Relaxed structures: P63/mmc CuScO2(10-10) on P63/mmc WSe2(0001)

1 cell of CuScO2(10-10) on 4 of WSe2(0001), with [1-210] along [11-20]; the film is strained by +2.7% and +0.4% in the plane and −0.9% along its normal. The learned potential PET-MAD placed the film on the substrate, for up to three pairs of terminations. DFT then relaxed up to 6 Å on each side of the interface, with the rest of the substrate held and the rest of the film rigid, and the same atoms of each slab alone.

The interface (14 Cu, 28 O, 14 Sc, 32 Se and 16 W atoms), relaxed in r2SCAN+rVV10:
104
Lattice="3.2993 0 0 0 11.4292 0 0 0 57.6" pbc="T T F"
Se 1.656 0.946 6.916
Se 0.006 3.803 6.916
Se 1.656 6.66 6.916
Se 0.006 9.518 6.916
W 0.004 1.898 8.58
W 1.653 4.755 8.58
W 0.004 7.613 8.58
W 1.653 10.47 8.58
Se 1.653 0.945 10.24
Se 0.004 3.803 10.24
Se 1.653 6.66 10.24
Se 0.004 9.517 10.24
Se 0 1.905 13.556
Se 1.65 4.762 13.556
Se 0 7.619 13.556
Se 1.65 10.477 13.556
W 1.65 0.952 15.222
W 0 3.81 15.222
W 1.65 6.667 15.222
W 0 9.524 15.222
Se 0 1.905 16.889
Se 1.65 4.762 16.889
Se 0 7.619 16.889
Se 1.65 10.477 16.889
Se 1.65 0.952 20.098
Se 0 3.81 20.098
Se 1.65 6.667 20.098
Se 0 9.524 20.098
W 0 1.905 21.764
W 1.65 4.762 21.764
W 0 7.619 21.764
W 1.65 10.477 21.764
Se 1.65 0.952 23.43
Se 0 3.81 23.43
Se 1.65 6.667 23.43
Se 0 9.524 23.43
Se 3.255 1.89 26.721
Se 1.605 4.745 26.718
Se 3.255 7.612 26.707
Se 1.605 10.473 26.723
W 1.605 0.948 28.391
W 3.255 3.791 28.385
W 1.605 6.654 28.374
W 3.255 9.516 28.383
Se 1.604 4.745 30.046
Se 3.255 7.61 30.027
Se 3.255 1.895 30.065
Se 1.605 10.469 30.05
O 3.237 5.81 32.698
O 3.241 9.444 32.724
Cu 3.239 7.628 32.785
Sc 1.587 4.945 33.472
Sc 1.591 10.318 33.48
O 3.239 0.101 34.319
O 3.236 3.739 34.319
Cu 3.237 1.92 34.441
O 1.586 5.795 35.314
Cu 1.588 7.635 35.276
O 1.59 9.475 35.324
Sc 3.235 4.724 36.179
Sc 3.239 10.55 36.181
O 1.59 0.099 37.09
Cu 1.588 1.923 37.072
O 1.586 3.747 37.088
O 3.235 5.8 38.007
Cu 3.237 7.636 38.005
O 3.24 9.473 38.007
Sc 1.585 4.78 38.916
Sc 1.59 10.493 38.916
O 3.241 0.085 39.825
Cu 3.237 1.922 39.828
O 3.235 3.758 39.826
O 1.585 5.8 40.763
Cu 1.588 7.636 40.761
O 1.59 9.473 40.763
Sc 3.235 4.78 41.672
Sc 3.24 10.493 41.672
O 1.591 0.085 42.581
Cu 1.588 1.922 42.584
O 1.585 3.758 42.582
O 3.235 5.8 43.519
Cu 3.237 7.636 43.517
O 3.24 9.473 43.519
Sc 1.585 4.78 44.428
Sc 1.59 10.493 44.429
O 3.241 0.085 45.337
Cu 3.237 1.922 45.34
O 3.235 3.758 45.338
O 1.585 5.812 46.25
Cu 1.588 7.637 46.276
O 1.591 9.463 46.25
Sc 3.234 4.838 47.163
Sc 3.24 10.436 47.165
O 1.59 0.084 48.018
Cu 1.588 1.921 48.019
O 1.584 3.761 48.015
Cu 3.241 7.636 48.885
O 3.237 5.803 49.029
O 3.245 9.469 49.028
Sc 1.579 4.561 49.869
Sc 1.584 10.709 49.872
Cu 3.236 1.918 50.647
O 3.236 0.102 50.695
O 3.229 3.734 50.688

The strained slab of P63/mmc CuScO2(10-10) alone (14 Cu, 28 O and 14 Sc atoms), relaxed in r2SCAN+rVV10:
56
Lattice="3.2993 0 0 0 11.4292 0 0 0 32" pbc="T T F"
O 3.235 5.819 6.979
Cu 3.235 7.634 7.047
O 3.236 9.449 6.981
Sc 1.585 5 7.803
Sc 1.587 10.269 7.803
O 3.236 0.091 8.639
O 3.235 3.751 8.641
Cu 3.236 1.921 8.784
Cu 1.586 7.636 9.643
O 1.585 5.801 9.657
O 1.587 9.471 9.658
Sc 3.234 4.713 10.507
Sc 3.237 10.56 10.507
O 1.587 0.1 11.419
Cu 1.586 1.922 11.397
O 1.584 3.745 11.42
O 3.233 5.801 12.336
Cu 3.235 7.638 12.334
O 3.238 9.474 12.336
Sc 1.584 4.781 13.245
Sc 1.588 10.494 13.246
O 3.239 0.086 14.154
Cu 3.236 1.923 14.157
O 3.233 3.759 14.155
O 1.584 5.801 15.092
Cu 1.586 7.638 15.09
O 1.588 9.474 15.092
Sc 3.233 4.781 16.001
Sc 3.238 10.494 16.002
O 1.589 0.086 16.91
Cu 1.586 1.923 16.913
O 1.583 3.759 16.911
O 3.233 5.801 17.849
Cu 3.235 7.638 17.846
O 3.238 9.474 17.848
Sc 1.584 4.781 18.757
Sc 1.588 10.494 18.758
O 3.239 0.086 19.666
Cu 3.236 1.923 19.669
O 3.233 3.759 19.667
O 1.583 5.813 20.579
Cu 1.586 7.638 20.605
O 1.589 9.464 20.58
Sc 3.232 4.839 21.492
Sc 3.238 10.437 21.494
O 1.589 0.085 22.347
Cu 1.586 1.922 22.348
O 1.582 3.762 22.345
Cu 3.239 7.637 23.215
O 3.235 5.804 23.358
O 3.243 9.47 23.358
Sc 1.577 4.563 24.199
Sc 1.582 10.71 24.201
O 3.235 0.104 25.025
Cu 3.234 1.919 24.976
O 3.227 3.735 25.017
